Relaxed crystal structures

Tl5Se2Br (I4/mcm), relaxed in r2SCAN:
{"group": "I4/mcm", "cell": {"a": 8.71, "c": 13.206}, "sites": [["Tl", "4c", 0, 0, 0], ["Tl", "16l", 0.147, 0.647, 0.1435], ["Se", "8h", 0.341, 0.841, 0], ["Br", "4a", 0, 0, 0.25]]}

Tl2PdSe2 (Pbam), relaxed in r2SCAN:
{"group": "Pbam", "cell": {"a": 6.108, "b": 11.55, "c": 3.708}, "sites": [["Pd", "2a", 0, 0, 0], ["Se", "4h", 0.1756, 0.1113, 0.5], ["Tl", "4g", 0.6123, 0.1529, 0]]}

Tl2PtS2 (Pbam), relaxed in r2SCAN:
{"group": "Pbam", "cell": {"a": 6.11, "b": 11.177, "c": 3.562}, "sites": [["Pt", "2a", 0, 0, 0], ["S", "4h", 0.1653, 0.1061, 0.5], ["Tl", "4g", 0.5982, 0.156, 0]]}

Tl2PtS3 (P21/m), relaxed in r2SCAN:
{"group": "P2_1/m", "cell": {"a": 8.77, "b": 3.687, "c": 8.817, "beta": 84.29}, "sites": [["Pt", "2e", 0.9138, 0.25, 0.1603], ["S", "2e", 0.1505, 0.25, -0.0009], ["S", "2e", 0.6685, 0.25, 0.3038], ["S", "2e", 1.0084, 0.25, 0.6889], ["Tl", "2e", 0.2603, 0.25, 0.4541], ["Tl", "2e", 0.5262, 0.25, 0.8339]]}

Tl2PtS2 (Immm), relaxed in r2SCAN:
{"group": "Immm", "cell": {"a": 9.421, "b": 7.314, "c": 3.57}, "sites": [["Pt", "2a", 0, 0, 0], ["S", "4h", 0, 0.212, 0.5], ["Tl", "4f", 0.3032, 0, 0.5]]}

Tl2PtSe2 (Pbam), relaxed in r2SCAN:
{"group": "Pbam", "cell": {"a": 6.057, "b": 11.758, "c": 3.724}, "sites": [["Pt", "2a", 0, 0, 0], ["Se", "4h", 0.1743, 0.1083, 0.5], ["Tl", "4g", 0.6169, 0.1537, 0]]}

Tl2HfS3 (C2/m), relaxed in r2SCAN:
{"group": "C2/m", "cell": {"a": 22.363, "b": 3.818, "c": 8.868, "beta": 125.48}, "sites": [["Hf", "4i", 0.6715, 0, 1.0035], ["S", "4i", 0.8194, 0, 0.1849], ["S", "4i", 0.5418, 0, 0.8107], ["S", "4i", 0.1848, 0, 0.219], ["Tl", "4i", 0.6557, 0, 0.4811], ["Tl", "2a", 0, 0, 0], ["Tl", "2c", 0, 0, 0.5]]}

Tl2HfS3 (C2/m), relaxed in r2SCAN:
{"group": "C2/m", "cell": {"a": 21.608, "b": 3.749, "c": 8.008, "beta": 100.84}, "sites": [["Hf", "4i", 0.3287, 0, 0.0957], ["S", "4i", 0.2417, 0, 0.8136], ["S", "4i", 0.3995, 0, 0.3763], ["S", "4i", 0.114, 0, 0.0261], ["Tl", "4i", 0.0108, 0, 0.7316], ["Tl", "4i", 0.1694, 0, 0.4308]]}

Tl4PtS2Cl2 (Pbam), relaxed in r2SCAN:
{"group": "Pbam", "cell": {"a": 5.727, "b": 22.616, "c": 3.635}, "sites": [["Pt", "2a", 0, 0, 0], ["S", "4h", 0.1454, 0.0571, 0.5], ["Tl", "4g", 0.5868, 0.0786, 0], ["Tl", "4g", 0.0995, 0.1862, 0], ["Cl", "4h", 0.6371, 0.1965, 0.5]]}

Tl2HfSe3 (P21/m), relaxed in r2SCAN:
{"group": "P2_1/m", "cell": {"a": 8.219, "b": 3.914, "c": 10.806, "beta": 82.58}, "sites": [["Hf", "2e", 0.9112, 0.25, 0.1639], ["Se", "2e", 0.1892, 0.25, 0.9851], ["Se", "2e", 0.6336, 0.25, 0.3068], ["Se", "2e", 0.9528, 0.25, 0.7151], ["Tl", "2e", 0.2477, 0.25, 0.5039], ["Tl", "2e", 0.5611, 0.25, 0.8408]]}

Tl2ScS2Cl (P21/m), relaxed in r2SCAN:
{"group": "P2_1/m", "cell": {"a": 8.153, "b": 3.836, "c": 10.076, "beta": 83.61}, "sites": [["Sc", "2e", 0.9244, 0.25, 0.1584], ["S", "2e", 0.1832, 0.25, -0.0119], ["Cl", "2e", 0.6456, 0.25, 0.301], ["S", "2e", 0.9682, 0.25, 0.7003], ["Tl", "2e", 0.2366, 0.25, 0.4813], ["Tl", "2e", 0.6287, 0.25, 0.8539]]}

Tl2IrS2Cl (P21/m), relaxed in r2SCAN:
{"group": "P2_1/m", "cell": {"a": 8.443, "b": 3.705, "c": 9.237, "beta": 82.29}, "sites": [["Ir", "2e", 0.9153, 0.25, 0.1544], ["S", "2e", 0.1481, 0.25, 0.9915], ["Cl", "2e", 0.6503, 0.25, 0.3064], ["S", "2e", 0.9965, 0.25, 0.7091], ["Tl", "2e", 0.2363, 0.25, 0.4653], ["Tl", "2e", 0.6376, 0.25, 0.8581]]}
